Relaxed structures: Fm-3m LiF(100) on R-3m KYS2(10-14)

9 cells of LiF(100) on 2 of KYS2(10-14), with [01-1] along [1-210]; the film is strained by +2.6% and −4.3% in the plane and +0.6% along its normal. The learned potential PET-MAD placed the film on the substrate, for up to three pairs of terminations. DFT then relaxed up to 6 Å on each side of the interface, with the rest of the substrate held and the rest of the film rigid, and the same atoms of each slab alone.

The interface (81 F, 14 K, 81 Li, 28 S and 14 Y atoms), relaxed in r2SCAN+rVV10:
218
Lattice="8.0531 0 0 0 8.6315 0 0 0 50.4" pbc="T T F"
K 0.005 5.948 6.887
K 4.032 5.948 6.887
S 2.016 8.435 6.882
S 6.042 8.435 6.882
S 2.015 3.459 7.234
S 6.041 3.459 7.234
Y 0 1.541 7.265
Y 4.026 1.541 7.265
S 0.001 1.663 9.91
S 4.027 1.663 9.91
Y 2.013 3.578 9.982
Y 6.039 3.578 9.982
K 2.015 7.832 9.982
K 6.042 7.832 9.982
S 0 5.428 10.161
S 4.026 5.428 10.161
S 2.013 3.556 12.758
S 6.04 3.556 12.758
K 0 1.118 12.937
K 4.027 1.118 12.937
Y 0 5.434 12.937
Y 4.027 5.434 12.937
S 2.013 7.311 13.116
S 6.04 7.311 13.116
S 0 5.435 15.696
S 4.027 5.435 15.696
K 2.013 2.996 15.875
K 6.04 2.996 15.875
Y 2.013 7.312 15.875
Y 6.04 7.312 15.875
S 0 0.558 16.054
S 4.027 0.558 16.054
S 2.013 7.313 18.634
S 6.04 7.313 18.634
Y 0 0.559 18.813
Y 4.027 0.559 18.813
K 0 4.875 18.813
K 4.027 4.875 18.813
S 2.013 2.437 18.992
S 6.04 2.437 18.992
S 4.029 0.559 21.588
S 8.047 0.559 21.587
Y 2.011 2.421 21.741
K 2.012 6.761 21.68
Y 6.037 2.425 21.764
K 6.039 6.764 21.766
S 4.027 4.303 21.873
S 8.047 4.303 21.87
S 2.008 2.486 24.492
S 6.035 2.527 24.571
Y 0.018 4.415 24.569
Y 3.996 4.415 24.572
S 2.007 6.246 24.662
K 4.024 0.058 24.791
K 8.046 0.058 24.784
S 6.034 6.175 24.891
F 0.512 4.28 26.909
F 3.476 4.281 26.913
Li 1.991 2.742 27.051
Li 1.989 5.93 27.104
Li 4.766 5.847 27.44
Li 7.256 5.851 27.421
F 0.618 1.389 27.46
F 3.357 1.39 27.466
Li 4.739 2.825 27.486
Li 7.289 2.824 27.474
F 0.608 7.253 27.519
F 3.367 7.253 27.525
F 6.013 1.391 27.645
F 6.017 4.304 27.618
Li 1.988 8.628 27.61
Li 7.327 0.006 27.747
F 6.012 7.28 27.733
Li 4.698 0.006 27.753
F 1.987 2.926 29.432
F 1.986 5.709 29.425
F 1.986 0.013 29.53
Li 0.663 1.484 29.497
Li 3.309 1.484 29.5
F 4.643 2.898 29.519
F 7.385 2.897 29.517
Li 6.015 4.327 29.505
F 4.645 5.738 29.531
F 7.381 5.739 29.532
Li 0.653 7.159 29.497
Li 3.317 7.16 29.499
F 4.65 0.023 29.62
F 7.377 0.022 29.618
Li 6.013 1.467 29.583
Li 0.655 4.322 29.554
Li 3.316 4.323 29.557
Li 6.012 7.177 29.605
Li 1.984 0.008 31.518
Li 4.656 0.011 31.544
Li 7.368 0.011 31.544
F 0.654 1.464 31.535
F 3.317 1.464 31.535
Li 1.985 2.882 31.545
Li 4.666 2.888 31.537
Li 7.357 2.889 31.537
F 0.654 4.322 31.534
F 3.318 4.322 31.535
F 6.013 4.32 31.535
Li 1.984 5.762 31.549
Li 4.666 5.754 31.537
Li 7.358 5.755 31.534
F 0.654 7.184 31.532
F 3.318 7.184 31.531
F 6.012 1.462 31.551
F 6.013 7.188 31.553
F 1.985 0.007 33.539
F 4.67 0.007 33.539
F 7.354 0.007 33.539
Li 0.643 1.446 33.539
Li 3.327 1.446 33.539
Li 6.012 1.446 33.539
F 1.985 2.885 33.539
F 4.67 2.885 33.539
F 7.354 2.885 33.539
Li 0.643 4.323 33.539
Li 3.327 4.323 33.539
Li 6.012 4.323 33.539
F 1.985 5.762 33.539
F 4.67 5.762 33.539
F 7.354 5.762 33.539
Li 0.643 7.2 33.539
Li 3.327 7.2 33.539
Li 6.012 7.2 33.539
Li 1.985 0.007 35.535
Li 4.67 0.007 35.535
Li 7.354 0.007 35.535
F 0.643 1.446 35.535
F 3.327 1.446 35.535
F 6.012 1.446 35.535
Li 1.985 2.885 35.535
Li 4.67 2.885 35.535
Li 7.354 2.885 35.535
F 0.643 4.323 35.535
F 3.327 4.323 35.535
F 6.012 4.323 35.535
Li 1.985 5.762 35.535
Li 4.67 5.762 35.535
Li 7.354 5.762 35.535
F 0.643 7.2 35.535
F 3.327 7.2 35.535
F 6.012 7.2 35.535
F 1.985 0.007 37.531
F 4.67 0.007 37.531
F 7.354 0.007 37.531
Li 0.643 1.446 37.531
Li 3.327 1.446 37.531
Li 6.012 1.446 37.531
F 1.985 2.885 37.531
F 4.67 2.885 37.531
F 7.354 2.885 37.531
Li 0.643 4.323 37.531
Li 3.327 4.323 37.531
Li 6.012 4.323 37.531
F 1.985 5.762 37.531
F 4.67 5.762 37.531
F 7.354 5.762 37.531
Li 0.643 7.2 37.531
Li 3.327 7.2 37.531
Li 6.012 7.2 37.531
Li 1.985 0.007 39.527
Li 4.67 0.007 39.527
Li 7.354 0.007 39.527
F 0.643 1.446 39.527
F 3.327 1.446 39.527
F 6.012 1.446 39.527
Li 1.985 2.885 39.527
Li 4.67 2.885 39.527
Li 7.354 2.885 39.527
F 0.643 4.323 39.527
F 3.327 4.323 39.527
F 6.012 4.323 39.527
Li 1.985 5.762 39.527
Li 4.67 5.762 39.527
Li 7.354 5.762 39.527
F 0.643 7.2 39.527
F 3.327 7.2 39.527
F 6.012 7.2 39.527
F 1.988 0.007 41.525
F 4.673 0.007 41.525
F 7.357 0.007 41.525
Li 0.648 1.447 41.532
Li 3.332 1.447 41.532
Li 6.016 1.447 41.532
F 1.988 2.884 41.525
F 4.673 2.884 41.525
F 7.357 2.884 41.525
Li 0.648 4.325 41.532
Li 3.332 4.325 41.532
Li 6.016 4.325 41.532
F 1.988 5.761 41.525
F 4.673 5.761 41.525
F 7.357 5.761 41.525
Li 0.648 7.202 41.532
Li 3.332 7.202 41.532
Li 6.016 7.202 41.532
Li 1.988 0.006 43.474
Li 4.672 0.006 43.474
Li 7.357 0.006 43.474
Li 1.988 2.883 43.474
Li 4.672 2.883 43.474
Li 7.357 2.883 43.474
Li 1.988 5.76 43.474
Li 4.672 5.76 43.474
Li 7.357 5.76 43.474
F 0.648 1.446 43.557
F 3.332 1.446 43.557
F 6.016 1.446 43.557
F 0.648 4.323 43.557
F 3.332 4.323 43.557
F 6.016 4.323 43.557
F 0.648 7.2 43.557
F 3.332 7.2 43.557
F 6.016 7.2 43.557

The strained slab of Fm-3m LiF(100) alone (81 F and 81 Li atoms), relaxed in r2SCAN+rVV10:
162
Lattice="8.0531 0 0 0 8.6315 0 0 0 30.24" pbc="T T F"
F 0.643 1.444 7.111
F 3.327 1.444 7.111
F 6.012 1.444 7.111
F 0.644 4.322 7.111
F 3.328 4.321 7.111
F 6.012 4.321 7.111
F 0.643 7.199 7.111
F 3.328 7.199 7.111
F 6.012 7.198 7.111
Li 1.985 0.005 7.17
Li 4.67 0.005 7.17
Li 7.353 0.005 7.17
Li 1.985 2.882 7.17
Li 4.669 2.882 7.17
Li 7.354 2.882 7.17
Li 1.985 5.758 7.171
Li 4.669 5.759 7.17
Li 7.354 5.759 7.17
F 1.985 0.006 9.13
F 4.669 0.006 9.131
F 7.354 0.006 9.131
Li 0.642 1.444 9.118
Li 3.326 1.444 9.119
Li 6.011 1.444 9.12
F 1.985 2.883 9.13
F 4.669 2.883 9.131
F 7.354 2.883 9.13
Li 0.642 4.321 9.12
Li 3.326 4.321 9.12
Li 6.011 4.321 9.117
F 1.985 5.76 9.131
F 4.669 5.76 9.131
F 7.354 5.76 9.131
Li 0.642 7.198 9.117
Li 3.326 7.198 9.118
Li 6.011 7.198 9.12
Li 1.983 0.006 11.126
Li 4.667 0.006 11.127
Li 7.352 0.006 11.127
F 0.642 1.445 11.127
F 3.326 1.445 11.127
F 6.01 1.445 11.127
Li 1.982 2.882 11.128
Li 4.667 2.883 11.127
Li 7.351 2.883 11.127
F 0.642 4.322 11.127
F 3.326 4.322 11.127
F 6.01 4.322 11.127
Li 1.983 5.761 11.128
Li 4.667 5.76 11.127
Li 7.351 5.76 11.127
F 0.642 7.199 11.127
F 3.326 7.199 11.127
F 6.01 7.199 11.127
F 1.983 0.007 13.125
F 4.667 0.007 13.125
F 7.351 0.007 13.125
Li 0.64 1.445 13.125
Li 3.325 1.445 13.125
Li 6.009 1.445 13.125
F 1.983 2.884 13.125
F 4.667 2.884 13.125
F 7.351 2.884 13.125
Li 0.64 4.323 13.125
Li 3.325 4.323 13.125
Li 6.009 4.323 13.125
F 1.983 5.761 13.125
F 4.667 5.761 13.125
F 7.351 5.761 13.125
Li 0.64 7.2 13.125
Li 3.325 7.2 13.125
Li 6.009 7.2 13.125
Li 1.983 0.007 15.121
Li 4.667 0.007 15.121
Li 7.351 0.007 15.121
F 0.64 1.445 15.121
F 3.325 1.445 15.121
F 6.009 1.445 15.121
Li 1.983 2.884 15.121
Li 4.667 2.884 15.121
Li 7.351 2.884 15.121
F 0.64 4.323 15.121
F 3.325 4.323 15.121
F 6.009 4.323 15.121
Li 1.983 5.761 15.121
Li 4.667 5.761 15.121
Li 7.351 5.761 15.121
F 0.64 7.2 15.121
F 3.325 7.2 15.121
F 6.009 7.2 15.121
F 1.983 0.007 17.117
F 4.667 0.007 17.117
F 7.351 0.007 17.117
Li 0.64 1.445 17.117
Li 3.325 1.445 17.117
Li 6.009 1.445 17.117
F 1.983 2.884 17.117
F 4.667 2.884 17.117
F 7.351 2.884 17.117
Li 0.64 4.323 17.117
Li 3.325 4.323 17.117
Li 6.009 4.323 17.117
F 1.983 5.761 17.117
F 4.667 5.761 17.117
F 7.351 5.761 17.117
Li 0.64 7.2 17.117
Li 3.325 7.2 17.117
Li 6.009 7.2 17.117
Li 1.983 0.007 19.113
Li 4.667 0.007 19.113
Li 7.351 0.007 19.113
F 0.64 1.445 19.113
F 3.325 1.445 19.113
F 6.009 1.445 19.113
Li 1.983 2.884 19.113
Li 4.667 2.884 19.113
Li 7.351 2.884 19.113
F 0.64 4.323 19.113
F 3.325 4.323 19.113
F 6.009 4.323 19.113
Li 1.983 5.761 19.113
Li 4.667 5.761 19.113
Li 7.351 5.761 19.113
F 0.64 7.2 19.113
F 3.325 7.2 19.113
F 6.009 7.2 19.113
F 1.986 0.006 21.111
F 4.67 0.006 21.111
F 7.355 0.006 21.111
Li 0.645 1.447 21.118
Li 3.33 1.447 21.118
Li 6.014 1.447 21.118
F 1.986 2.884 21.111
F 4.67 2.884 21.111
F 7.355 2.884 21.111
Li 0.645 4.324 21.118
Li 3.33 4.324 21.118
Li 6.014 4.324 21.118
F 1.986 5.761 21.111
F 4.67 5.761 21.111
F 7.355 5.761 21.111
Li 0.645 7.201 21.118
Li 3.33 7.201 21.118
Li 6.014 7.201 21.118
Li 1.985 0.005 23.06
Li 4.67 0.005 23.06
Li 7.354 0.005 23.06
F 0.645 1.445 23.143
F 3.33 1.445 23.143
F 6.014 1.445 23.143
Li 1.985 2.882 23.06
Li 4.67 2.882 23.06
Li 7.354 2.882 23.06
F 0.645 4.322 23.143
F 3.33 4.322 23.143
F 6.014 4.322 23.143
Li 1.985 5.759 23.06
Li 4.67 5.759 23.06
Li 7.354 5.759 23.06
F 0.645 7.199 23.143
F 3.33 7.199 23.143
F 6.014 7.199 23.143
